Relaxed structures: R-3m TlBiTe2(10-14) on P-4m2 HgCdTe2(100) [zincblende (110)]

2 cells of TlBiTe2(10-14) on 3 of HgCdTe2(100), with [1-210] along [010]; the film is strained by +4.7% and +1.7% in the plane and −0.2% along its normal. The learned potential PET-MAD placed the film on the substrate, for up to three pairs of terminations. DFT then relaxed up to 6 Å on each side of the interface, with the rest of the substrate held and the rest of the film rigid, and the same atoms of each slab alone.

The interface (14 Bi, 15 Cd, 15 Hg, 58 Te and 14 Tl atoms), relaxed in r2SCAN+rVV10:
116
Lattice="4.6089 0 0 0 19.6655 0 0 0 57.6" pbc="T T F"
Te 2.302 4.779 7.094
Te 2.302 11.334 7.094
Te 2.302 17.889 7.094
Hg 4.608 6.106 7.893
Hg 4.608 12.661 7.893
Hg 4.608 19.216 7.893
Cd 2.307 3.359 9.535
Cd 2.307 9.914 9.535
Cd 2.307 16.469 9.535
Te 0.002 1.704 9.637
Te 0.002 8.259 9.637
Te 0.002 14.814 9.637
Hg 0 0 11.917
Te 2.304 4.909 11.917
Hg 0 6.555 11.917
Te 2.304 11.464 11.917
Hg 0 13.11 11.917
Te 2.304 18.02 11.917
Te 0 1.646 14.221
Cd 2.304 3.278 14.221
Te 0 8.201 14.221
Cd 2.304 9.833 14.221
Te 0 14.756 14.221
Cd 2.304 16.388 14.221
Hg 0 0 16.526
Te 2.304 4.909 16.526
Hg 0 6.555 16.526
Te 2.304 11.464 16.526
Hg 0 13.11 16.526
Te 2.304 18.02 16.526
Te 0 1.646 18.83
Cd 2.304 3.278 18.83
Te 0 8.201 18.83
Cd 2.304 9.833 18.83
Te 0 14.756 18.83
Cd 2.304 16.388 18.83
Hg 0 0 21.135
Te 2.304 4.909 21.135
Hg 0 6.555 21.135
Te 2.304 11.464 21.135
Hg 0 13.11 21.135
Te 2.304 18.02 21.135
Te 0 1.646 23.439
Cd 2.304 3.278 23.439
Te 0 8.201 23.439
Cd 2.304 9.833 23.439
Te 0 14.756 23.439
Cd 2.304 16.388 23.439
Hg 0.009 6.267 25.455
Te 2.3 18.238 25.597
Hg 4.608 13.016 25.68
Te 2.31 4.744 25.806
Hg 4.605 0.21 25.91
Te 2.301 11.365 25.888
Cd 2.292 16.486 27.747
Te 4.593 7.852 27.816
Te 4.597 14.854 27.882
Cd 2.287 9.419 28.006
Te 4.603 1.761 28.252
Cd 2.298 3.405 28.361
Tl 4.594 11.784 29.75
Te 2.291 17.969 30.243
Te 2.29 5.003 30.759
Bi 4.592 7.169 30.862
Te 2.292 9.461 30.911
Bi 4.592 15.892 30.94
Tl 4.595 0.473 31.147
Te 2.29 13.774 31.119
Te 4.591 16.543 33.919
Te 4.59 6.841 34.018
Tl 2.285 19.17 34.045
Bi 2.285 4.604 34.116
Tl 2.282 9.446 34.144
Bi 2.284 14.198 34.133
Te 4.59 2.439 34.194
Te 4.59 12.112 34.206
Te 2.286 4.597 37.223
Te 2.286 14.43 37.223
Bi 4.589 2.382 37.33
Tl 4.588 7.297 37.33
Bi 4.589 12.214 37.33
Tl 4.588 17.13 37.33
Te 2.287 0.173 37.432
Te 2.287 10.006 37.432
Te 4.59 2.309 40.475
Te 4.59 12.142 40.475
Bi 2.285 0.094 40.581
Tl 2.284 5.009 40.581
Bi 2.285 9.927 40.581
Tl 2.284 14.842 40.581
Te 4.591 7.718 40.684
Te 4.591 17.551 40.684
Te 2.286 0.021 43.726
Te 2.286 9.854 43.726
Tl 4.588 2.722 43.833
Bi 4.589 7.639 43.832
Tl 4.588 12.555 43.833
Bi 4.589 17.472 43.832
Te 2.287 5.43 43.935
Te 2.287 15.263 43.935
Te 4.593 7.857 47.043
Te 4.593 17.69 47.043
Tl 2.288 0.725 47.179
Te 4.584 3.446 47.245
Bi 2.28 5.711 47.231
Tl 2.288 10.558 47.179
Te 4.584 13.279 47.245
Bi 2.28 15.543 47.231
Bi 4.586 3.257 50.179
Te 2.283 5.641 50.249
Bi 4.586 13.09 50.179
Te 2.283 15.473 50.249
Tl 4.592 8.227 50.373
Tl 4.592 18.06 50.373
Te 2.285 1.192 50.472
Te 2.285 11.025 50.472

The strained slab of R-3m TlBiTe2(10-14) alone (14 Bi, 28 Te and 14 Tl atoms), relaxed in r2SCAN+rVV10:
56
Lattice="4.6089 0 0 0 19.6655 0 0 0 33.6" pbc="T T F"
Tl 4.575 1.91 7.049
Te 2.279 8.949 6.97
Tl 4.575 11.744 7.048
Te 2.279 18.783 6.971
Te 2.281 4.539 7.131
Te 2.281 14.374 7.13
Bi 4.572 6.868 7.262
Bi 4.572 16.703 7.263
Bi 2.279 4.421 10.159
Te 4.584 6.687 10.188
Tl 2.28 9.404 10.197
Bi 2.279 14.256 10.159
Te 4.583 16.522 10.188
Tl 2.279 19.239 10.197
Te 4.585 2.272 10.345
Te 4.585 12.107 10.344
Te 2.282 4.671 13.436
Te 2.282 14.504 13.436
Bi 4.585 2.456 13.542
Tl 4.584 7.371 13.543
Bi 4.585 12.289 13.542
Tl 4.584 17.204 13.543
Te 2.283 0.247 13.645
Te 2.283 10.08 13.645
Te 4.586 2.383 16.687
Te 4.586 12.216 16.687
Bi 2.281 0.168 16.793
Tl 2.28 5.084 16.794
Bi 2.281 10.001 16.793
Tl 2.28 14.916 16.794
Te 4.587 7.792 16.896
Te 4.587 17.625 16.896
Te 2.282 0.096 19.938
Te 2.282 9.928 19.938
Tl 4.584 2.796 20.045
Bi 4.585 7.713 20.044
Tl 4.584 12.629 20.045
Bi 4.585 17.546 20.044
Te 2.283 5.505 20.147
Te 2.283 15.337 20.147
Te 4.589 7.931 23.255
Te 4.589 17.764 23.255
Tl 2.284 0.799 23.391
Bi 2.276 5.785 23.443
Tl 2.284 10.632 23.391
Bi 2.276 15.618 23.443
Te 4.58 3.521 23.457
Te 4.58 13.353 23.457
Bi 4.582 3.331 26.391
Bi 4.582 13.164 26.391
Te 2.279 5.715 26.461
Te 2.279 15.548 26.461
Tl 4.588 8.302 26.585
Tl 4.588 18.134 26.585
Te 2.281 1.266 26.684
Te 2.281 11.099 26.684

The interface (14 Bi, 15 Cd, 15 Hg, 58 Te and 14 Tl atoms), relaxed in r2SCAN+rVV10:
116
Lattice="4.6089 0 0 0 19.6655 0 0 0 57.6" pbc="T T F"
Te 0.003 1.51 7.09
Te 0.003 8.066 7.09
Te 0.003 14.621 7.09
Cd 2.307 2.846 7.91
Cd 2.307 9.401 7.91
Cd 2.307 15.956 7.91
Hg 0.003 0.12 9.513
Hg 0.003 6.675 9.513
Hg 0.003 13.23 9.513
Te 2.305 4.975 9.681
Te 2.305 11.53 9.681
Te 2.305 18.086 9.681
Te 0 1.646 11.935
Cd 2.304 3.278 11.935
Te 0 8.201 11.935
Cd 2.304 9.833 11.935
Te 0 14.756 11.935
Cd 2.304 16.388 11.935
Hg 0 0 14.24
Te 2.304 4.909 14.24
Hg 0 6.555 14.24
Te 2.304 11.464 14.24
Hg 0 13.11 14.24
Te 2.304 18.02 14.24
Te 0 1.646 16.544
Cd 2.304 3.278 16.544
Te 0 8.201 16.544
Cd 2.304 9.833 16.544
Te 0 14.756 16.544
Cd 2.304 16.388 16.544
Hg 0 0 18.848
Te 2.304 4.909 18.848
Hg 0 6.555 18.848
Te 2.304 11.464 18.848
Hg 0 13.11 18.848
Te 2.304 18.02 18.848
Te 0 1.646 21.153
Cd 2.304 3.278 21.153
Te 0 8.201 21.153
Cd 2.304 9.833 21.153
Te 0 14.756 21.153
Cd 2.304 16.388 21.153
Hg 0 0 23.457
Te 2.304 4.909 23.457
Hg 0 6.555 23.457
Te 2.304 11.464 23.457
Hg 0 13.11 23.457
Te 2.304 18.02 23.457
Cd 2.308 9.567 25.519
Te 0.001 1.852 25.62
Cd 2.305 16.319 25.726
Te 0.003 8.035 25.829
Cd 2.306 3.473 25.894
Te 0 14.666 25.896
Hg 0.002 0.052 27.724
Te 2.302 11.119 27.851
Te 2.306 18.096 27.924
Hg 4.606 12.704 27.974
Te 2.303 4.99 28.263
Hg 4.607 6.626 28.379
Tl 2.303 14.948 29.788
Te 0 1.555 30.276
Te 4.607 8.228 30.773
Bi 2.302 10.384 30.908
Te 4.608 12.672 30.949
Bi 2.301 19.147 30.983
Te 4.608 17.034 31.127
Tl 2.304 3.716 31.161
Te 2.302 0.075 33.952
Tl 4.605 2.653 34.006
Te 2.301 10.042 34.039
Bi 4.605 7.791 34.135
Bi 4.605 17.38 34.141
Te 2.301 5.641 34.21
Tl 4.604 12.634 34.162
Te 2.301 15.307 34.214
Te 4.606 7.8 37.239
Te 4.606 17.632 37.239
Tl 2.3 0.667 37.346
Bi 2.3 5.585 37.346
Tl 2.3 10.5 37.346
Bi 2.3 15.417 37.346
Te 4.607 3.376 37.448
Te 4.607 13.208 37.448
Te 2.302 5.512 40.491
Te 2.302 15.345 40.491
Bi 4.605 3.297 40.597
Tl 4.604 8.212 40.598
Bi 4.605 13.13 40.597
Tl 4.604 18.045 40.598
Te 2.303 1.088 40.7
Te 2.303 10.921 40.7
Te 4.606 3.224 43.742
Te 4.606 13.057 43.742
Bi 2.3 1.009 43.848
Tl 2.3 5.925 43.849
Bi 2.3 10.842 43.848
Tl 2.3 15.757 43.849
Te 4.607 8.633 43.951
Te 4.607 18.466 43.951
Te 2.304 1.227 47.059
Te 2.304 11.06 47.059
Tl 4.608 3.928 47.195
Bi 4.601 8.914 47.247
Tl 4.608 13.761 47.195
Bi 4.601 18.746 47.247
Te 2.295 6.649 47.261
Te 2.295 16.482 47.261
Bi 2.298 6.46 50.195
Bi 2.298 16.293 50.195
Te 4.603 8.844 50.265
Te 4.603 18.676 50.265
Tl 2.304 1.598 50.389
Tl 2.304 11.43 50.389
Te 4.605 4.395 50.488
Te 4.605 14.228 50.488
